Relaxed point defects in Pb3Pt2Sn5O20 (Cmmm)

Each is one defect in a periodic cell, named by the atoms that it adds and removes. Nearby atoms may have rearranged, and its site needn't be the most stable one. Unless it was free, the lattice is the bulk crystal's, which may come from another functional.

One Pb vacancy (O80Pb11Pt8Sn20, charge -4), loosely relaxed in r2SCAN:
119
Lattice="6.7456 -6.7631 0 -6.7456 -6.7631 0 0 0 -16.3154" pbc="T T T"
Sn 0 -10.248 -14.722
Sn -3.473 -6.763 -14.668
Sn 3.473 -6.762 -14.668
Sn 0 -3.278 -14.721
O -2.075 -10.162 -14.577
O 2.076 -10.15 -14.577
O -5.449 -6.774 -14.598
O -1.339 -6.759 -14.582
O 1.339 -6.766 -14.582
O 5.45 -6.751 -14.597
O -2.076 -3.376 -14.577
O 2.076 -3.363 -14.577
O 0.01 -11.489 -13.063
O -0.005 -8.817 -13.103
Pt -6.744 -6.762 -13.113
Pt 0 -6.763 -13.094
O 0.006 -4.709 -13.103
Pt -3.372 -3.381 -13.065
Pt 3.373 -3.381 -13.066
O -0.01 -2.036 -13.064
O -3.338 -8.118 -13.049
O 3.35 -8.117 -13.049
O -3.349 -5.407 -13.049
O 3.338 -5.407 -13.048
O -2.056 -10.157 -11.533
Sn 0.001 -10.135 -11.518
O 2.057 -10.141 -11.532
O -5.407 -6.765 -11.537
Sn -3.37 -6.763 -11.503
O -1.311 -6.761 -11.546
O 1.312 -6.765 -11.546
Sn 3.371 -6.762 -11.502
O 5.408 -6.758 -11.539
O -2.057 -3.382 -11.532
Sn 0 -3.389 -11.518
O 2.057 -3.367 -11.533
Pb 0 0.001 -9.869
O 0.002 -11.384 -9.831
Pb -3.372 -10.144 -9.84
O -0.002 -8.899 -9.825
O -3.354 -8.011 -9.816
O 3.359 -8.011 -9.816
Pb 0.001 -6.763 -9.848
O -3.358 -5.514 -9.817
O 3.354 -5.514 -9.816
O 0.002 -4.626 -9.826
Pb -3.372 -3.381 -9.84
O -0.001 -2.141 -9.831
O -2.017 -10.153 -8.16
Sn 0.001 -10.151 -8.16
O 2.018 -10.151 -8.161
O -5.396 -6.764 -8.16
Sn -3.376 -6.762 -8.16
O -1.351 -6.761 -8.16
O 1.352 -6.765 -8.16
Sn 3.377 -6.762 -8.16
O 5.397 -6.761 -8.16
O -2.017 -3.374 -8.161
Sn 0.001 -3.374 -8.16
O 2.018 -3.372 -8.16
O 0.002 -11.385 -6.49
Pb -3.372 -10.144 -6.481
O 0 -8.899 -6.495
O -3.354 -8.011 -6.505
O 3.358 -8.011 -6.504
Pb 0.001 -6.763 -6.472
O -3.356 -5.514 -6.504
O 3.355 -5.514 -6.505
O 0.002 -4.627 -6.495
Pb -3.372 -3.381 -6.482
O -0.001 -2.141 -6.489
Pb 0.001 0 -6.452
O -2.055 -10.152 -4.789
Sn 0.001 -10.137 -4.803
O 2.058 -10.15 -4.789
O -5.406 -6.766 -4.785
Sn -3.369 -6.763 -4.819
O -1.311 -6.76 -4.775
O 1.313 -6.764 -4.774
Sn 3.371 -6.762 -4.819
O 5.408 -6.757 -4.781
O -2.055 -3.376 -4.79
Sn 0.001 -3.391 -4.803
O 2.058 -3.375 -4.789
O 0.004 -11.489 -3.257
Pt -3.371 -10.144 -3.257
O -3.338 -8.119 -3.273
O 3.346 -8.118 -3.272
O -3.345 -5.407 -3.273
O 3.341 -5.408 -3.272
Pt -3.371 -3.382 -3.257
O -0.001 -2.036 -3.259
O 0 -8.817 -3.217
Pt -6.74 -6.763 -3.208
Pt 0.001 -6.763 -3.225
O 0.002 -4.71 -3.217
O -2.075 -10.16 -1.745
O 2.077 -10.156 -1.746
O -5.448 -6.771 -1.722
Sn -3.473 -6.763 -1.654
O -1.339 -6.761 -1.738
O 1.339 -6.766 -1.738
Sn 3.474 -6.763 -1.652
O 5.451 -6.761 -1.726
O -2.075 -3.37 -1.745
O 2.077 -3.365 -1.745
Sn 0.001 -10.247 -1.599
Sn 0.001 -3.277 -1.6
O 0.006 -11.414 -0.003
O -0.003 -8.876 -0.002
O -3.281 -8.009 -0.003
O 3.289 -8.01 -0.002
Pb 0 -6.763 -0.003
O -3.288 -5.516 -0.003
O 3.281 -5.515 -0.003
O 0.003 -4.649 -0.004
Pb -3.373 -3.381 -0.003
Pb 3.373 -3.381 -0.003
O -0.006 -2.112 -0.003

One Pb vacancy (O80Pb11Pt8Sn20, charge -2, atomic moments summing to 1.8 μB), loosely relaxed in r2SCAN:
119
Lattice="6.7456 -6.7631 0 -6.7456 -6.7631 0 0 0 -16.3154" pbc="T T T"
Sn 0.001 -10.229 -14.72
Sn -3.427 -6.763 -14.671
Sn 3.428 -6.762 -14.671
Sn -0.001 -3.297 -14.72
O -2.072 -10.18 -14.58
O 2.074 -10.167 -14.58
O -5.452 -6.777 -14.587
O -1.329 -6.759 -14.585
O 1.33 -6.766 -14.585
O 5.451 -6.748 -14.582
O -2.074 -3.359 -14.58
O 2.072 -3.345 -14.58
O 0.009 -11.507 -13.068
O -0.004 -8.817 -13.103
O -3.353 -8.118 -13.062
O 3.365 -8.117 -13.062
Pt -6.742 -6.763 -13.134
Pt 0 -6.763 -13.092
O -3.365 -5.408 -13.062
O 3.353 -5.407 -13.062
O 0.005 -4.709 -13.103
Pt -3.372 -3.381 -13.072
Pt 3.373 -3.381 -13.073
O -0.009 -2.018 -13.068
O -5.424 -6.769 -11.576
O -1.313 -6.76 -11.555
O 1.313 -6.766 -11.555
O 5.425 -6.757 -11.578
O -2.057 -10.163 -11.548
O 2.058 -10.151 -11.547
Sn 0.001 -10.128 -11.51
Sn -3.369 -6.762 -11.497
Sn 3.369 -6.762 -11.497
O -2.057 -3.373 -11.547
Sn 0 -3.396 -11.511
O 2.058 -3.361 -11.548
Pb 0.001 0.001 -9.864
O 0.002 -11.39 -9.84
Pb -3.372 -10.144 -9.844
O -0.002 -8.899 -9.826
O -3.365 -8.01 -9.826
O 3.37 -8.01 -9.826
Pb 0 -6.763 -9.847
O -3.37 -5.515 -9.826
O 3.365 -5.515 -9.826
O 0.002 -4.626 -9.827
Pb -3.372 -3.381 -9.843
O -0.002 -2.135 -9.84
O -2.018 -10.154 -8.16
Sn 0.001 -10.156 -8.16
O 2.02 -10.151 -8.16
O -5.397 -6.765 -8.16
Sn -3.377 -6.762 -8.16
O -1.353 -6.761 -8.16
O 1.355 -6.765 -8.16
Sn 3.378 -6.762 -8.16
O 5.398 -6.761 -8.161
O -2.018 -3.374 -8.16
Sn 0.001 -3.37 -8.16
O 2.02 -3.371 -8.16
O 0.002 -11.391 -6.481
Pb -3.372 -10.144 -6.476
O -0.001 -8.9 -6.494
O -3.365 -8.01 -6.495
O 3.37 -8.01 -6.495
Pb 0.001 -6.763 -6.474
O -3.368 -5.515 -6.495
O 3.367 -5.515 -6.495
O 0.002 -4.627 -6.494
Pb -3.372 -3.381 -6.477
O -0.001 -2.135 -6.48
Pb 0 0 -6.456
O -2.056 -10.161 -4.774
O 2.059 -10.156 -4.774
Sn 0.002 -10.13 -4.81
Sn -3.368 -6.763 -4.824
O -1.312 -6.761 -4.765
O 1.314 -6.764 -4.765
Sn 3.37 -6.763 -4.823
O -2.056 -3.37 -4.774
Sn 0.001 -3.398 -4.81
O 2.058 -3.365 -4.774
O -5.423 -6.765 -4.744
O 5.425 -6.759 -4.744
O 0.005 -11.507 -3.253
Pt -3.372 -10.144 -3.251
O -3.354 -8.118 -3.259
O 3.362 -8.117 -3.259
O -3.361 -5.408 -3.259
O 3.356 -5.408 -3.258
Pt -3.372 -3.381 -3.25
O -0.003 -2.019 -3.254
O -0.001 -8.817 -3.218
Pt 0.001 -6.763 -3.228
O 0.003 -4.709 -3.217
Pt 0 0 -3.188
O -2.072 -10.178 -1.742
O 2.074 -10.171 -1.742
O -5.451 -6.773 -1.738
Sn -3.427 -6.763 -1.651
O -1.328 -6.762 -1.736
O 1.33 -6.766 -1.736
Sn 3.429 -6.763 -1.65
O 5.452 -6.757 -1.737
O -2.073 -3.355 -1.742
O 2.074 -3.347 -1.742
Sn 0.001 -10.228 -1.602
Sn 0 -3.296 -1.602
O 0.008 -11.417 -0.003
O -0.003 -8.879 -0.003
O -3.295 -8.008 -0.003
O 3.305 -8.007 -0.003
Pb 0 -6.763 -0.003
O -3.304 -5.518 -0.003
O 3.297 -5.518 -0.003
O 0.004 -4.647 -0.004
Pb -3.373 -3.381 -0.003
Pb 3.373 -3.381 -0.003
O -0.007 -2.109 -0.003

One Pb vacancy (O80Pb11Pt8Sn20, charge -1, atomic moments summing to 2.6 μB), loosely relaxed in r2SCAN:
119
Lattice="6.7456 -6.7631 0 -6.7456 -6.7631 0 0 0 -16.3154" pbc="T T T"
Sn 0.005 -10.219 -14.717
Sn -3.418 -6.763 -14.671
Sn 3.403 -6.763 -14.671
Sn 0.004 -3.307 -14.717
O -2.069 -10.187 -14.578
O 2.076 -10.165 -14.581
O -5.456 -6.773 -14.596
O -1.328 -6.759 -14.582
O 1.322 -6.765 -14.585
O 5.459 -6.751 -14.578
O -2.07 -3.352 -14.578
O 2.076 -3.348 -14.581
O 0.013 -11.509 -13.068
Pt -3.371 -10.145 -13.074
O -0.003 -8.814 -13.102
O -3.359 -8.121 -13.066
O 3.377 -8.117 -13.069
Pt -6.741 -6.763 -13.14
Pt -0.001 -6.763 -13.091
O -3.371 -5.405 -13.066
O 3.365 -5.408 -13.07
O 0.006 -4.711 -13.102
Pt -3.371 -3.38 -13.073
O -0.002 -2.016 -13.069
O -2.057 -10.166 -11.553
O 2.06 -10.152 -11.553
O -5.435 -6.768 -11.596
O -1.313 -6.76 -11.559
O 1.314 -6.766 -11.561
O 5.431 -6.757 -11.589
O -2.057 -3.371 -11.552
O 2.059 -3.362 -11.554
Sn 0.002 -10.124 -11.506
Sn -3.368 -6.762 -11.497
Sn 3.369 -6.763 -11.495
Sn 0.001 -3.401 -11.506
Pb 6.744 -6.763 -9.859
O 0.004 -11.393 -9.844
O -0.002 -8.899 -9.826
O -3.373 -8.01 -9.831
O 3.374 -8.01 -9.829
Pb 0.002 -6.763 -9.846
O -3.378 -5.516 -9.831
O 3.368 -5.515 -9.829
O 0.003 -4.627 -9.827
Pb -3.373 -3.381 -9.843
Pb 3.373 -3.381 -9.844
O -0.001 -2.133 -9.844
O -2.018 -10.154 -8.161
Sn 0.002 -10.156 -8.16
O 2.02 -10.151 -8.16
O -5.398 -6.766 -8.161
Sn -3.378 -6.763 -8.161
O -1.356 -6.761 -8.161
O 1.354 -6.766 -8.159
Sn 3.376 -6.762 -8.16
O 5.396 -6.76 -8.16
O -2.018 -3.375 -8.161
Sn 0.002 -3.369 -8.16
O 2.02 -3.371 -8.16
O 0.002 -11.393 -6.477
Pb -3.371 -10.144 -6.478
O -0.002 -8.899 -6.493
O -3.371 -8.01 -6.491
O 3.375 -8.01 -6.491
Pb -0.001 -6.763 -6.475
O -3.375 -5.515 -6.491
O 3.371 -5.515 -6.49
O 0.002 -4.627 -6.494
Pb -3.372 -3.381 -6.478
O -0.002 -2.133 -6.477
Pb 0 0 -6.461
O -2.057 -10.163 -4.768
O 2.059 -10.157 -4.769
Sn 0.001 -10.126 -4.815
Sn -3.369 -6.762 -4.826
O -1.313 -6.76 -4.76
O 1.313 -6.764 -4.761
Sn 3.368 -6.763 -4.826
O -2.057 -3.37 -4.769
Sn 0.001 -3.401 -4.815
O 2.059 -3.363 -4.768
O -5.431 -6.765 -4.73
O 5.431 -6.76 -4.729
O 0.004 -11.509 -3.251
O -3.365 -8.119 -3.254
O 3.371 -8.118 -3.254
O -3.372 -5.407 -3.254
O 3.365 -5.407 -3.253
O -0.004 -2.017 -3.252
O -0.002 -8.815 -3.219
Pt 0.001 -6.763 -3.229
O 0.004 -4.711 -3.218
Pt -3.372 -3.381 -3.248
Pt 3.373 -3.381 -3.248
Pt 0 0 -3.183
O -2.071 -10.18 -1.742
O 2.074 -10.172 -1.74
O -5.458 -6.771 -1.736
Sn -3.411 -6.763 -1.65
O -1.325 -6.761 -1.738
O 1.325 -6.766 -1.734
O 5.457 -6.759 -1.735
O -2.072 -3.352 -1.742
O 2.074 -3.345 -1.74
Sn 0.002 -10.218 -1.604
Sn 3.411 -6.763 -1.65
Sn 0.001 -3.306 -1.604
O 0.005 -11.413 -0.003
Pb -3.369 -10.144 -0.002
O -0.004 -8.878 -0.002
O -3.301 -8.007 -0.004
O 3.315 -8.006 -0.002
Pb -0.006 -6.762 -0.001
O -3.308 -5.519 -0.004
O 3.309 -5.519 -0.002
O 0.005 -4.647 -0.003
Pb -3.369 -3.382 -0.002
O -0.01 -2.112 -0.003

One Pt vacancy (O80Pb12Pt7Sn20, charge -3, atomic moments summing to 0.9 μB), loosely relaxed in r2SCAN:
119
Lattice="6.7456 -6.7631 0 -6.7456 -6.7631 0 0 0 -16.3154" pbc="T T T"
O -0.001 -8.902 -16.303
O 0.002 -4.622 -16.303
Pb -6.745 -6.762 -16.137
O -5.307 -6.778 -14.689
Sn -3.368 -6.763 -14.677
Sn 3.369 -6.762 -14.677
O 5.308 -6.761 -14.69
O -2.078 -10.153 -14.603
Sn 0 -10.176 -14.622
O 2.079 -10.148 -14.603
O -1.3 -6.761 -14.589
O 1.301 -6.767 -14.589
O -2.079 -3.376 -14.603
O 2.079 -3.372 -14.603
Sn 0 -3.344 -14.622
O 0.004 -11.378 -13.069
O -0.003 -8.74 -13.068
O -3.262 -8.127 -13.074
O 3.27 -8.126 -13.073
Pt 0 -6.762 -13.074
O -3.269 -5.399 -13.075
O 3.263 -5.398 -13.075
O 0.003 -4.785 -13.07
Pt -3.372 -3.381 -13.076
Pt 3.373 -3.381 -13.077
O -0.003 -2.147 -13.065
O 2.078 -10.146 -11.55
O -1.302 -6.758 -11.558
O 1.303 -6.764 -11.558
O 2.078 -3.375 -11.55
Sn 0 -10.178 -11.512
O -2.078 -10.15 -11.55
O -5.306 -6.767 -11.49
Sn -3.368 -6.763 -11.467
Sn 3.369 -6.761 -11.467
O 5.307 -6.744 -11.488
O -2.078 -3.379 -11.55
Sn 0 -3.352 -11.512
Pb -6.744 -6.763 -10.043
O 0.004 -11.374 -9.819
O -0.002 -8.894 -9.83
O -3.237 -8.026 -9.779
O 3.243 -8.025 -9.78
Pb 0.001 -6.763 -9.83
O -3.241 -5.499 -9.779
O 3.232 -5.499 -9.778
O 0.002 -4.631 -9.829
Pb -3.373 -3.381 -9.84
Pb 3.373 -3.381 -9.84
O -0.004 -2.151 -9.821
Sn 0 -10.157 -8.17
O -5.398 -6.765 -8.201
Sn -3.386 -6.763 -8.159
Sn 3.387 -6.762 -8.159
O 5.399 -6.761 -8.202
Sn 0 -3.367 -8.17
O -2.018 -10.186 -8.139
O 2.018 -10.181 -8.139
O -1.349 -6.761 -8.122
O 1.35 -6.768 -8.121
O -2.018 -3.343 -8.139
O 2.018 -3.337 -8.139
O 0.002 -11.395 -6.481
O -0.002 -8.907 -6.481
O -3.372 -8.012 -6.478
O 3.377 -8.012 -6.478
Pb 0 -6.762 -6.471
O -3.375 -5.513 -6.478
O 3.373 -5.513 -6.478
O 0.002 -4.617 -6.482
Pb -3.373 -3.381 -6.479
Pb 3.373 -3.381 -6.479
O -0.001 -2.129 -6.481
Pb 0 0.001 -6.536
O -2.059 -10.155 -4.764
Sn 0 -10.156 -4.828
O 2.059 -10.153 -4.764
O -5.445 -6.764 -4.772
Sn -3.389 -6.762 -4.832
O -1.323 -6.761 -4.769
O 1.324 -6.764 -4.769
Sn 3.39 -6.762 -4.832
O 5.445 -6.761 -4.771
O -2.059 -3.372 -4.764
Sn 0 -3.367 -4.828
O 2.059 -3.369 -4.764
O -3.369 -8.108 -3.253
O 3.372 -8.108 -3.253
Pt 0 -6.761 -3.253
O -3.372 -5.416 -3.253
O 3.37 -5.416 -3.253
O 0.001 -11.489 -3.239
O -0.001 -8.803 -3.244
Pt -6.745 -6.762 -3.222
O 0.002 -4.721 -3.244
Pt -3.373 -3.381 -3.249
Pt 3.373 -3.381 -3.249
O -0.001 -2.035 -3.239
O -1.305 -6.759 -1.751
O 1.307 -6.763 -1.751
O -2.062 -10.185 -1.734
O 2.062 -10.182 -1.734
O -5.453 -6.763 -1.68
Sn -3.393 -6.762 -1.658
Sn 3.394 -6.762 -1.658
O 5.453 -6.76 -1.681
O -2.062 -3.343 -1.735
O 2.062 -3.339 -1.734
Sn 0 -10.15 -1.641
Sn 0 -3.374 -1.641
O -3.217 -8.017 -0.051
O 3.224 -8.016 -0.05
O 3.221 -5.508 -0.05
O 0.004 -11.364 -0.007
Pb 0.001 -6.762 -0.006
O -3.226 -5.508 -0.049
Pb -3.372 -3.381 0
Pb 3.373 -3.381 0
O -0.003 -2.16 -0.008

One Sn vacancy (O80Pb12Pt8Sn19, charge -4), loosely relaxed in r2SCAN:
119
Lattice="6.7456 -6.7631 0 -6.7456 -6.7631 0 0 0 -16.3154" pbc="T T T"
Pb 0.001 -13.488 -16.312
O 0 -11.367 -16.271
Pb -3.355 -10.145 -16.301
Pb 3.357 -10.145 -16.301
O 0 -8.923 -16.271
Pb 0.001 -6.803 -16.312
O -2.028 -3.38 -14.673
Sn 0.001 -3.382 -14.672
O 2.029 -3.382 -14.673
O -2.086 -10.145 -14.587
O 2.087 -10.147 -14.588
O -5.423 -6.828 -14.625
Sn -3.372 -6.763 -14.647
Sn 3.374 -6.763 -14.647
O 5.424 -6.831 -14.625
O -1.321 -6.696 -14.624
O 1.323 -6.7 -14.624
Sn 0.001 -10.145 -14.4
O -0.002 -11.61 -13.075
O -0.001 -8.681 -13.074
O -3.378 -8.106 -13.081
O 3.378 -8.106 -13.08
Pt 0 -6.728 -13.109
O -3.365 -5.42 -13.08
O 3.366 -5.42 -13.081
O -0.001 -4.68 -13.091
Pt -3.33 -3.381 -13.077
Pt 3.331 -3.381 -13.076
O 0 -2.084 -13.091
Pt 0 -0.036 -13.109
O -2.07 -10.143 -11.682
O 2.069 -10.145 -11.684
O -5.427 -6.854 -11.587
O 5.428 -6.85 -11.586
O -1.317 -6.676 -11.586
O 1.318 -6.673 -11.586
Sn -3.372 -6.764 -11.482
Sn 3.373 -6.763 -11.482
O -2.056 -3.38 -11.532
Sn 0 -3.382 -11.488
O 2.055 -3.381 -11.532
Pb 0.001 -13.449 -9.869
Pb -3.168 -10.144 -9.918
Pb 3.167 -10.144 -9.918
Pb 0.001 -6.84 -9.869
O -3.312 -7.998 -9.814
O 3.31 -7.997 -9.815
O -3.435 -5.528 -9.815
O 3.434 -5.528 -9.815
O -0.001 -4.664 -9.84
O 0 -2.098 -9.84
O 0 -11.442 -9.649
O 0 -8.847 -9.649
Sn 0 -10.144 -8.154
Sn -3.372 -6.762 -8.158
Sn 3.374 -6.762 -8.158
O -2.034 -3.381 -8.215
Sn 0 -3.381 -8.214
O 2.034 -3.381 -8.216
O -2.029 -10.144 -8.082
O 2.029 -10.144 -8.082
O -5.375 -6.879 -8.124
O 5.376 -6.879 -8.124
O -1.37 -6.646 -8.124
O 1.371 -6.646 -8.124
O -3.345 -8.01 -6.462
O 3.345 -8.01 -6.462
Pb -6.745 -6.762 -6.502
Pb 0.001 -6.764 -6.502
O -3.4 -5.515 -6.462
O 3.401 -5.515 -6.462
O 0.001 -4.619 -6.485
Pb -3.315 -3.381 -6.51
Pb 3.315 -3.381 -6.51
O 0.001 -2.143 -6.485
O 0 -11.398 -6.435
O 0 -8.89 -6.434
O -2.072 -10.145 -4.769
Sn 0 -10.144 -4.81
O 2.073 -10.145 -4.769
O -5.434 -6.784 -4.758
Sn -3.372 -6.763 -4.833
Sn 3.374 -6.762 -4.833
O 5.436 -6.784 -4.758
O -1.31 -6.742 -4.758
O 1.311 -6.742 -4.758
O -2.057 -3.382 -4.753
Sn 0 -3.381 -4.847
O 2.058 -3.382 -4.753
O 0 -4.723 -3.252
O 0.001 -2.04 -3.252
O 0 -11.49 -3.219
Pt -3.368 -10.144 -3.243
Pt 3.369 -10.144 -3.243
O 0 -8.799 -3.218
O -3.369 -8.108 -3.244
O 3.37 -8.108 -3.244
Pt 0.001 -6.76 -3.242
O -3.375 -5.417 -3.244
O 3.377 -5.417 -3.244
Pt 0.001 -0.003 -3.242
O -2.06 -10.144 -1.726
O 2.061 -10.145 -1.725
O -5.43 -6.762 -1.728
Sn -3.372 -6.763 -1.657
O -1.314 -6.764 -1.728
O 1.315 -6.764 -1.728
Sn 3.374 -6.763 -1.657
O 5.431 -6.762 -1.728
O -2.066 -3.381 -1.721
Sn 0.001 -3.382 -1.659
O 2.068 -3.381 -1.72
Sn 0.001 -10.145 -1.602
O -3.337 -7.996 -0.014
O 3.338 -7.997 -0.014
O -3.406 -5.529 -0.014
O 3.408 -5.53 -0.014
O 0.001 -4.642 -0.042
O 0.001 -2.122 -0.041

One Sn vacancy (O80Pb12Pt8Sn19, charge -2, atomic moments summing to 1.8 μB), loosely relaxed in r2SCAN:
119
Lattice="6.7456 -6.7631 0 -6.7456 -6.7631 0 0 0 -16.3154" pbc="T T T"
O 0 -11.37 -16.263
Pb -3.36 -10.144 -16.306
Pb 3.361 -10.145 -16.306
O 0.001 -8.919 -16.262
Sn -3.372 -6.763 -14.658
Sn 3.373 -6.763 -14.658
Sn 0 -3.381 -14.669
O -2.069 -10.144 -14.581
O 2.07 -10.145 -14.581
O -5.428 -6.83 -14.608
O 5.428 -6.832 -14.609
O -1.316 -6.695 -14.608
O 1.318 -6.696 -14.609
O -2.049 -3.382 -14.623
O 2.05 -3.382 -14.623
Sn 0.001 -10.144 -14.475
O -0.001 -11.621 -13.083
O -0.001 -8.669 -13.081
O -3.373 -8.114 -13.086
O 3.373 -8.113 -13.086
Pt 0.001 -6.734 -13.092
O -3.372 -5.412 -13.086
O 3.373 -5.412 -13.086
O 0 -4.696 -13.081
Pt -3.359 -3.381 -13.067
Pt 3.36 -3.382 -13.067
O 0.001 -2.067 -13.082
Pt -0.001 -0.03 -13.093
O -2.039 -10.145 -11.716
O 2.039 -10.144 -11.716
O -5.428 -6.845 -11.591
O 5.428 -6.845 -11.592
O -1.318 -6.682 -11.591
O 1.318 -6.68 -11.592
Sn -3.372 -6.763 -11.485
Sn 3.373 -6.763 -11.485
O -2.075 -3.38 -11.536
Sn 0.001 -3.381 -11.466
O 2.076 -3.382 -11.536
Pb -3.193 -10.145 -9.888
Pb 3.194 -10.144 -9.888
Pb 0.001 -13.444 -9.849
O -3.29 -8.002 -9.835
O 3.29 -8.001 -9.835
Pb 0 -6.845 -9.849
O -3.456 -5.524 -9.836
O 3.456 -5.524 -9.835
O 0 -4.666 -9.847
O 0 -2.097 -9.847
O 0.001 -11.431 -9.693
O 0 -8.858 -9.693
Sn 0 -10.145 -8.173
Sn -3.372 -6.763 -8.156
Sn 3.373 -6.763 -8.156
O -2.034 -3.382 -8.221
Sn 0 -3.382 -8.204
O 2.035 -3.382 -8.221
O -2.03 -10.145 -8.098
O 2.031 -10.144 -8.098
O -5.373 -6.892 -8.132
O 5.374 -6.892 -8.133
O -1.372 -6.634 -8.132
O 1.372 -6.634 -8.132
O 0.001 -11.398 -6.453
O 0.001 -8.892 -6.453
O -3.336 -8.011 -6.469
O 3.336 -8.011 -6.469
Pb -6.745 -6.762 -6.495
Pb 0.001 -6.765 -6.495
O -3.409 -5.515 -6.469
O 3.41 -5.515 -6.469
O 0.001 -4.619 -6.487
Pb -3.322 -3.381 -6.505
Pb 3.322 -3.382 -6.505
O 0.001 -2.144 -6.486
O -2.073 -10.145 -4.766
Sn 0 -10.145 -4.821
O 2.073 -10.145 -4.766
O -5.435 -6.786 -4.755
Sn -3.372 -6.763 -4.834
Sn 3.373 -6.763 -4.834
O 5.437 -6.786 -4.755
O -1.309 -6.741 -4.755
O 1.31 -6.74 -4.754
O -2.06 -3.382 -4.751
Sn 0 -3.382 -4.843
O 2.06 -3.382 -4.75
O 0 -11.489 -3.22
Pt -3.367 -10.145 -3.241
Pt 3.368 -10.145 -3.242
O 0.001 -8.8 -3.221
O -3.369 -8.109 -3.241
O 3.369 -8.109 -3.241
Pt 0 -6.759 -3.241
O -3.376 -5.418 -3.241
O 3.377 -5.418 -3.241
O 0 -4.722 -3.245
O 0 -2.04 -3.245
Pt 0 -0.004 -3.241
O -2.059 -10.144 -1.716
O 2.061 -10.145 -1.716
O -5.432 -6.762 -1.72
Sn -3.372 -6.763 -1.662
O -1.312 -6.765 -1.72
O 1.314 -6.764 -1.72
Sn 3.373 -6.763 -1.662
O 5.433 -6.762 -1.72
O -2.067 -3.381 -1.713
Sn 0.001 -3.381 -1.659
O 2.068 -3.381 -1.712
Sn 0.001 -10.144 -1.614
Pb 0 -13.499 0
O -3.339 -8 -0.005
O 3.34 -8 -0.006
Pb 0 -6.79 0.001
O -3.405 -5.526 -0.005
O 3.407 -5.526 -0.005
O 0.001 -4.633 -0.02
O 0.001 -2.13 -0.02

One Sn vacancy (O80Pb12Pt8Sn19, charge -3, atomic moments summing to 0.9 μB), loosely relaxed in r2SCAN:
119
Lattice="6.7456 -6.7631 0 -6.7456 -6.7631 0 0 0 -16.3154" pbc="T T T"
Pb 0.001 -13.495 -16.314
O -0.001 -11.369 -16.262
Pb -3.359 -10.144 -16.301
Pb 3.359 -10.145 -16.301
O 0 -8.921 -16.262
Pb 0.001 -6.794 -16.314
Sn -3.372 -6.763 -14.65
Sn 3.374 -6.763 -14.65
O -2.034 -3.381 -14.655
Sn 0 -3.381 -14.679
O 2.035 -3.382 -14.655
O -2.074 -10.145 -14.579
O 2.074 -10.146 -14.58
O -5.426 -6.827 -14.615
O 5.428 -6.83 -14.615
O -1.317 -6.696 -14.615
O 1.319 -6.699 -14.615
Sn 0 -10.144 -14.44
O -0.001 -11.619 -13.064
O 0 -8.669 -13.064
O -3.372 -8.109 -13.084
O 3.372 -8.109 -13.083
Pt 0.001 -6.728 -13.098
O -3.372 -5.417 -13.083
O 3.373 -5.417 -13.083
O 0 -4.692 -13.09
Pt -3.343 -3.382 -13.072
Pt 3.344 -3.382 -13.07
O 0.001 -2.071 -13.09
Pt 0.001 -0.034 -13.098
O -2.049 -10.144 -11.698
O 2.051 -10.145 -11.699
O -5.428 -6.857 -11.587
O 5.429 -6.855 -11.587
O -1.316 -6.671 -11.587
O 1.317 -6.668 -11.587
Sn -3.372 -6.764 -11.483
Sn 3.374 -6.763 -11.483
O -2.061 -3.38 -11.538
Sn 0 -3.381 -11.475
O 2.061 -3.381 -11.538
Pb 0.001 -13.447 -9.856
Pb -3.167 -10.145 -9.915
Pb 3.168 -10.145 -9.914
Pb 0.001 -6.843 -9.856
O -3.302 -7.999 -9.824
O 3.301 -7.999 -9.825
O -3.444 -5.528 -9.825
O 3.444 -5.527 -9.825
O 0 -4.666 -9.844
O 0 -2.097 -9.843
O 0.001 -11.438 -9.672
O 0.001 -8.852 -9.672
Sn 0 -10.145 -8.164
Sn -3.372 -6.763 -8.158
Sn 3.374 -6.763 -8.158
O -2.037 -3.382 -8.225
Sn 0 -3.382 -8.212
O 2.037 -3.382 -8.226
O -2.029 -10.145 -8.09
O 2.029 -10.145 -8.091
O -5.374 -6.886 -8.127
O 5.375 -6.887 -8.127
O -1.37 -6.64 -8.126
O 1.371 -6.64 -8.126
O -3.34 -8.011 -6.465
O 3.34 -8.011 -6.465
Pb -6.745 -6.761 -6.496
Pb 0.001 -6.765 -6.496
O -3.405 -5.515 -6.465
O 3.406 -5.515 -6.465
O 0.001 -4.619 -6.487
Pb -3.32 -3.381 -6.512
Pb 3.319 -3.381 -6.512
O 0.001 -2.144 -6.487
O 0 -11.399 -6.443
O 0.001 -8.89 -6.443
O -2.073 -10.145 -4.769
Sn 0 -10.145 -4.816
O 2.073 -10.145 -4.769
O -5.434 -6.785 -4.755
Sn -3.372 -6.763 -4.834
Sn 3.373 -6.763 -4.834
O 5.435 -6.786 -4.755
O -1.31 -6.741 -4.755
O 1.311 -6.741 -4.755
O -2.059 -3.382 -4.754
Sn 0 -3.382 -4.847
O 2.059 -3.382 -4.753
O 0.001 -2.04 -3.25
O 0 -11.489 -3.217
Pt -3.367 -10.145 -3.245
Pt 3.368 -10.145 -3.245
O 0 -8.8 -3.218
O -3.369 -8.108 -3.241
O 3.37 -8.108 -3.241
Pt 0.001 -6.759 -3.243
O -3.375 -5.418 -3.241
O 3.377 -5.418 -3.241
O 0 -4.723 -3.25
Pt 0 -0.004 -3.243
O -2.06 -10.144 -1.72
O 2.061 -10.144 -1.72
O -5.432 -6.761 -1.724
Sn -3.372 -6.763 -1.658
O -1.313 -6.764 -1.724
O 1.314 -6.764 -1.724
Sn 3.373 -6.763 -1.658
O 5.433 -6.762 -1.724
O -2.068 -3.381 -1.717
Sn 0.001 -3.381 -1.662
O 2.069 -3.381 -1.717
Sn 0 -10.144 -1.606
O -3.334 -7.998 -0.008
O 3.334 -7.998 -0.008
O -3.411 -5.528 -0.008
O 3.412 -5.528 -0.008
O 0.001 -4.638 -0.036
O 0.001 -2.124 -0.036
